Relaxed surfaces of Y3CuSnS7 (P63)

Miller indices refer to the conventional cell with roughly a = 9.8 Å, c = 6.3 Å. A slab's termination, or an adsorbate's site, needn't be the most stable one. Unless it was free, the lattice is the bulk crystal's, which may come from another functional.

A (10-10) slab (4 Cu, 28 S, 4 Sn and 12 Y atoms), relaxed in r2SCAN:
48
Lattice="6.2567 0 0 0 9.7377 0 0 0 31.8007" pbc="T T F"
S 1.398 2.087 7.861
S 1.4 7.627 8.037
Sn 0.445 0.032 8.723
S 4.307 9.718 8.74
Y 0.353 5.08 8.988
S 2.916 4.939 9.395
Y 3.084 2.145 10.044
Y 3.146 7.709 10.323
S 5.667 3.027 10.519
S 5.747 6.795 10.784
S 1.464 0.095 10.953
Cu 2.569 4.857 11.595
Cu 5.434 4.839 11.756
S 4.633 9.561 12.371
S 2.554 2.909 12.678
S 2.606 6.684 12.856
Y 6.219 2.104 13.007
Y 0.004 7.357 13.443
S 5.719 4.728 13.941
S 1.127 9.732 14.492
Sn 3.509 9.726 14.487
Y 3.094 4.632 14.719
S 4.631 1.906 15.393
S 4.638 7.989 15.707
S 1.51 6.618 16.094
S 1.502 2.962 16.408
Y 6.223 0.237 17.082
Sn 0.381 4.881 17.314
S 4.255 4.874 17.309
S 2.591 0.141 17.859
Y 3.132 7.25 18.358
Y 3.091 2.765 18.794
S 5.734 7.922 18.945
S 5.682 1.96 19.123
S 1.504 5.045 19.429
Cu 2.305 0.03 20.045
Cu 5.698 0.012 20.206
S 4.593 4.774 20.848
S 2.619 7.812 21.017
S 2.539 1.842 21.282
Y 0.017 6.897 21.478
Y 6.213 2.724 21.757
S 6.045 9.668 22.406
Y 3.482 9.526 22.812
Sn 3.573 4.837 23.077
S 1.179 4.888 23.061
S 4.528 6.979 23.764
S 4.526 2.782 23.94

A (10-10) slab (4 Cu, 28 S, 4 Sn and 12 Y atoms), relaxed in r2SCAN with the first 24 atoms held:
48
Lattice="6.2567 0 0 0 9.7377 0 0 0 32.1662" pbc="T T F"
S 1.535 1.732 12.049
S 1.535 7.813 12.384
Y 0.002 5.138 13.046
Sn 0.409 0 13.272
S 4.283 0 13.272
S 2.615 5.009 13.885
Y 3.13 2.373 14.331
Y 3.13 7.634 14.798
S 5.743 3.035 14.862
S 5.743 6.843 15.105
S 1.535 0.193 15.383
Cu 2.41 4.869 16.083
Cu 5.539 4.869 16.083
S 4.664 9.545 16.783
S 2.615 2.895 17.061
S 2.615 6.703 17.304
Y 0.002 2.104 17.368
Y 0.002 7.365 17.835
S 5.743 4.729 18.282
S 1.154 0 18.894
Sn 3.537 0 18.894
Y 3.13 4.599 19.121
S 4.664 1.925 19.783
S 4.664 8.006 20.117
S 4.987 4.756 8.328
Cu 1.34 9.683 8.466
S 2.451 7.768 8.643
S 2.507 1.797 8.758
Y 0.071 7.06 9.358
S 5.577 9.676 9.398
Y 0.164 2.511 9.615
Sn 3.671 4.87 10.321
S 1.295 4.874 10.525
Y 3.199 9.523 10.606
S 4.614 6.794 11.471
S 4.661 3.158 11.701
S 1.533 6.58 20.466
S 1.486 2.944 20.695
Y 0.071 0.215 21.561
S 4.424 4.863 21.642
Sn 0.542 4.868 21.845
Y 3.293 7.227 22.551
S 2.449 0.062 22.768
Y 3.2 2.678 22.809
S 5.635 7.941 23.408
S 5.58 1.969 23.523
Cu 4.468 0.055 23.7
S 1.859 4.981 23.838

A (10-11) slab (6 Cu, 42 S, 6 Sn and 18 Y atoms), relaxed in r2SCAN with the first 29 atoms held:
72
Lattice="9.7377 0 0 4.8689 10.5007 0 0 0 30.6" pbc="T T F"
Cu 9.738 5.164 12.009
S 4.869 2.158 12.675
S 11.712 4.501 12.756
S 7.904 4.306 12.9
Y 9.468 9.897 13.289
Sn 4.869 9.957 13.751
S 8.006 1.11 13.927
S 11.571 8.131 13.958
S 1.925 0.841 14.126
S 7.764 7.935 14.103
S 5.062 5.945 14.235
Y 10.007 3.154 14.397
Cu 9.738 7.028 14.521
Sn 4.869 3.578 14.589
S 4.729 0.279 15.888
Y 12.503 6.425 15.865
S 4.676 8.933 15.914
S 2.944 3.536 16.023
S 9.878 5.385 15.995
Y 7.242 6.05 16.143
S 6.601 3.267 16.222
Y 7.365 0.228 16.568
Y 6.972 10.353 16.846
S 9.738 1.765 16.862
Cu 9.738 8.892 17.033
S 4.869 5.886 17.7
S 11.712 8.229 17.78
S 7.904 8.034 17.925
Y 4.599 3.124 18.314
S 9.72 8.951 7.522
Sn 4.767 6.064 8.39
Y 9.323 6.552 8.715
S 13.03 8.079 8.922
S 6.769 7.616 9.029
S 5.11 2.236 9.081
S 11.469 4.901 9.061
S 7.767 4.496 9.377
Sn 9.762 10.355 9.397
Cu 9.779 3.626 9.631
Y 5.272 9.66 9.716
S 9.813 1.677 10.623
Y 2.931 2.932 10.718
S 2.922 0.009 10.849
S 4.645 5.223 10.81
Y 7.167 2.405 11.063
S 11.455 10.124 11.13
S 9.542 7.279 11.195
Y 12.249 6.98 11.375
Y 6.921 6.496 11.735
S 4.864 8.402 11.967
Sn 9.75 3.244 18.686
S 6.666 1.366 18.922
S 8.032 4.882 18.89
S 11.708 4.609 19.016
S 2.898 1.182 19.058
S 5.011 9.587 19.371
Cu 4.859 0.224 19.494
Y 10.054 6.852 19.728
Sn 4.856 7.191 19.807
S 9.531 2.101 20.796
Y 12.402 10.214 20.804
Y 7.294 9.774 20.918
S 4.755 3.766 21.044
S 12.605 7.332 21.135
S 9.872 9.197 21.1
S 6.77 6.981 21.283
Y 7.579 4.023 21.449
Y 2.015 3.552 21.536
S 9.83 5.322 22.082
Cu 4.751 1.782 22.221
S 6.89 1.629 22.645
S 2.675 1.234 22.737

A (10-12) slab (8 Cu, 56 S, 8 Sn and 24 Y atoms), relaxed in r2SCAN with the first 35 atoms held:
96
Lattice="9.7377 0 0 0 17.9894 0 0 0 27.0281" pbc="T T F"
Y 6.972 4.47 11.384
S 7.813 8.236 11.622
S 1.974 2.169 11.688
S 1.732 7.923 11.739
S 7.904 1.941 11.772
S 4.869 6.301 11.934
S 8.006 16.575 11.866
S 1.925 16.261 11.982
S 5.009 10.019 12.112
Y 7.634 11.054 12.278
Y 2.373 10.617 12.44
Y 0.269 0.417 12.887
S 9.545 13.449 13.025
Sn 4.869 0.771 13.19
S 5.062 3.142 13.512
S 4.729 15.23 13.516
Y 9.468 7.201 13.707
S 7.764 5.09 13.941
S 1.834 5.318 13.856
S 0 10.025 13.889
Cu 0 4.102 14.089
Cu 4.869 13.097 14.089
Sn 4.869 7.13 14.168
Y 7.365 14.99 14.155
Y 2.104 14.553 14.317
S 2.944 0.33 14.555
S 6.843 12.252 14.621
S 6.601 0.016 14.672
S 3.035 12.024 14.705
S 3.137 8.668 14.799
S 6.794 8.355 14.915
S 0 16.384 14.867
S 0.14 2.112 15.045
Y 2.765 3.148 15.211
Y 7.242 2.71 15.373
S 0.003 7.688 7.934
S 1.787 3.423 8.183
S 4.312 13.342 8.187
S 7.729 2.791 8.27
Sn 4.792 4.873 8.271
Y 9.291 5.016 8.296
S 4.067 16.678 8.281
Cu 0.068 2.037 8.413
S 6.111 16.206 8.547
Cu 4.764 11.202 8.655
Y 6.908 13.184 8.699
S 6.849 10.55 8.867
S 9.594 14.152 8.882
S 6.79 6.148 8.953
S 3.29 6.612 8.972
Y 2.011 12.28 9.047
S 3.082 9.917 9.168
S 0.402 17.973 9.181
Y 2.803 1.16 9.41
Y 7.553 0.424 9.638
Y 5.322 8.429 9.957
S 4.695 3.311 10.132
Sn 0.015 8.52 10.13
S 0.143 10.935 10.595
Y 4.449 15.23 10.701
S 4.904 0.017 10.945
S 9.564 5.215 10.864
Cu 0.005 3.025 11.193
Y 2.543 4.954 11.154
S 6.589 13.466 11.23
Sn 9.729 14.992 11.168
Cu 4.827 12.101 11.33
S 2.814 13.104 11.382
S 4.672 5.492 15.874
Y 5.14 10.405 15.989
S 0.147 12.848 16.042
Sn 0.009 10.329 16.307
S 0.004 7.37 16.512
Y 4.583 17.423 16.513
S 6.643 15.46 16.74
S 2.935 15.261 16.766
S 4.875 2.175 16.918
Cu 4.86 14.227 17.018
Cu 9.686 5.274 17.163
Y 6.719 6.69 17.227
Y 2.879 7.195 17.219
Sn 0.055 16.724 17.384
Y 7.635 13.108 17.492
S 7.889 4.091 17.639
S 1.934 4.263 17.592
S 7.752 10.39 17.607
Y 2.306 12.801 17.582
S 1.942 10.09 17.726
Y 0.136 2.246 17.808
S 1.945 0.242 17.923
S 8.045 0.375 17.875
S 4.981 8.59 17.953
S 4.954 12.284 18.023
S 9.67 14.708 18.757
S 4.784 5.754 19.046
Sn 4.058 3.406 19.073

A (10-12) slab (8 Cu, 56 S, 8 Sn and 24 Y atoms), relaxed in r2SCAN with the first 35 atoms held:
96
Lattice="9.7377 0 0 0 17.9894 0 0 0 27.0281" pbc="T T F"
Y 6.972 4.47 11.384
S 7.813 8.236 11.622
S 1.974 2.169 11.688
S 1.732 7.923 11.739
S 7.904 1.941 11.772
S 4.869 6.301 11.934
S 8.006 16.575 11.866
S 1.925 16.261 11.982
S 5.009 10.019 12.112
Y 7.634 11.054 12.278
Y 2.373 10.617 12.44
Y 0.269 0.417 12.887
S 9.545 13.449 13.025
Sn 4.869 0.771 13.19
S 5.062 3.142 13.512
S 4.729 15.23 13.516
Y 9.468 7.201 13.707
S 7.764 5.09 13.941
S 1.834 5.318 13.856
S 0 10.025 13.889
Cu 0 4.102 14.089
Cu 4.869 13.097 14.089
Sn 4.869 7.13 14.168
Y 7.365 14.99 14.155
Y 2.104 14.553 14.317
S 2.944 0.33 14.555
S 6.843 12.252 14.621
S 6.601 0.016 14.672
S 3.035 12.024 14.705
S 3.137 8.668 14.799
S 6.794 8.355 14.915
S 0 16.384 14.867
S 0.14 2.112 15.045
Y 2.765 3.148 15.211
Y 7.242 2.71 15.373
S 0.014 7.696 7.934
S 1.781 3.44 8.195
Sn 4.799 4.858 8.192
S 4.311 13.346 8.199
S 7.74 2.784 8.265
Y 9.279 5.028 8.306
S 4.072 16.687 8.276
Cu 0.08 2.042 8.424
S 6.113 16.209 8.546
Cu 4.765 11.207 8.669
Y 6.909 13.183 8.704
S 6.848 10.55 8.876
S 9.594 14.155 8.883
S 6.79 6.137 8.981
S 3.303 6.6 8.977
Y 2.01 12.28 9.053
S 3.079 9.923 9.178
S 0.413 17.98 9.19
Y 2.825 1.182 9.411
Y 7.558 0.429 9.633
Y 5.315 8.406 9.959
S 4.701 3.318 10.105
Sn 0.017 8.519 10.132
S 0.142 10.937 10.6
Y 4.446 15.233 10.692
S 4.907 0.015 10.948
S 9.57 5.218 10.875
Y 2.559 4.948 11.121
Cu 0.006 3.027 11.195
S 6.588 13.471 11.235
Sn 9.729 14.994 11.168
Cu 4.829 12.103 11.336
S 2.814 13.107 11.389
S 4.671 5.494 15.877
Y 5.142 10.401 15.985
S 0.146 12.847 16.045
Sn 0.007 10.327 16.305
S 9.736 7.37 16.517
Y 4.582 17.423 16.511
S 6.643 15.458 16.742
S 2.937 15.257 16.768
S 4.876 2.174 16.93
Cu 4.862 14.223 17.012
Cu 9.689 5.273 17.168
Y 6.728 6.688 17.217
Y 2.873 7.198 17.21
Sn 0.054 16.722 17.384
Y 7.637 13.108 17.494
S 7.892 4.089 17.643
S 1.935 4.264 17.597
S 7.749 10.389 17.606
Y 2.309 12.795 17.579
S 1.941 10.087 17.725
Y 0.137 2.241 17.804
S 1.947 0.238 17.924
S 8.044 0.373 17.877
S 4.983 8.581 17.956
S 4.955 12.281 18.022
S 9.668 14.706 18.758
Sn 4.061 3.429 19.061
S 4.793 5.774 19.061

A (0001) slab (8 Cu, 56 S, 8 Sn and 24 Y atoms), relaxed in r2SCAN with the first 38 atoms held:
96
Lattice="9.7377 0 0 0 16.8662 0 0 0 27.8135" pbc="T T F"
S 9.597 2.198 11.858
S 3.035 7.212 11.858
S 6.843 7.455 11.858
S 4.729 10.632 11.858
S 7.904 15.645 11.858
S 1.974 15.889 11.858
Y 6.972 1.285 12.373
Y 2.496 1.752 12.373
Y 5.138 5.396 12.373
Y 2.104 9.718 12.373
Y 7.365 10.185 12.373
Y 0.269 13.829 12.373
Sn 0 5.622 12.78
Sn 4.869 14.055 12.78
S 4.869 2.811 13.526
S 0 11.244 13.526
S 1.732 4.399 13.907
S 7.813 4.734 13.907
S 0.193 7.733 13.907
S 6.601 12.832 13.907
S 2.944 13.167 13.907
S 5.062 16.166 13.907
Cu 0 0 14.782
Cu 4.869 8.433 14.782
S 7.764 0.978 14.986
S 1.834 1.221 14.986
S 5.009 6.235 14.986
S 2.895 9.411 14.986
S 6.703 9.654 14.986
S 0.14 14.668 14.986
Y 9.468 3.037 15.502
Y 2.373 6.681 15.502
Y 7.634 7.148 15.502
Y 4.599 11.471 15.502
Y 7.242 15.114 15.502
Y 2.765 15.581 15.502
Sn 4.869 2.811 15.909
Sn 0 11.244 15.909
S 5.738 13.32 7.51
S 3.684 13.713 7.567
S 0.381 6.317 8.532
S 5.525 6.403 8.521
Cu 5.071 8.596 8.459
Cu 9.676 16.655 8.533
S 2.985 9.276 8.646
S 7.58 0.525 8.682
S 1.577 1.275 8.654
S 6.711 10.004 8.847
S 0.36 14.521 8.805
Sn 4.796 2.774 9.221
Y 9.078 2.547 9.347
Y 3.035 6.677 9.297
Y 4.408 11.554 9.254
Y 2.764 15.762 9.35
Y 7.741 7.641 9.376
Sn 0.02 11.266 9.357
Y 7.449 14.746 9.365
S 9.259 5.324 10.156
S 4.882 14.127 10.423
S 4.555 0.758 10.723
S 6.731 3.547 10.722
S 3.195 4.155 10.656
S 9.572 9.173 10.821
S 1.934 12.058 10.783
S 8.082 12.44 10.837
Cu 4.873 8.444 11.6
Cu 0 16.857 11.567
S 0.011 5.553 16.834
S 4.855 14.134 16.753
S 6.81 3.721 16.947
S 9.633 9.022 16.869
S 1.954 12.233 16.917
S 7.855 12.417 16.876
S 3.162 4.052 17.026
S 4.717 0.76 17.064
S 0.014 2.074 18.072
Cu 4.887 8.454 18.082
S 2.996 7.321 18.169
S 6.86 7.447 18.17
S 4.812 10.677 18.197
S 1.902 15.632 18.208
Y 2.144 9.873 18.27
Y 7.521 10.063 18.269
S 7.842 15.607 18.266
Cu 9.704 16.742 18.274
Y 0.008 13.658 18.353
Y 5.173 5.254 18.572
Y 6.715 1.615 18.87
Y 2.872 1.886 18.898
Sn 9.695 4.43 19.07
Sn 4.177 14.617 19.22
S 9.705 11.172 19.599
S 4.736 0.006 20.105
S 4.867 3.103 20.091
S 7.551 4.231 20.057
S 1.963 4.167 20.244
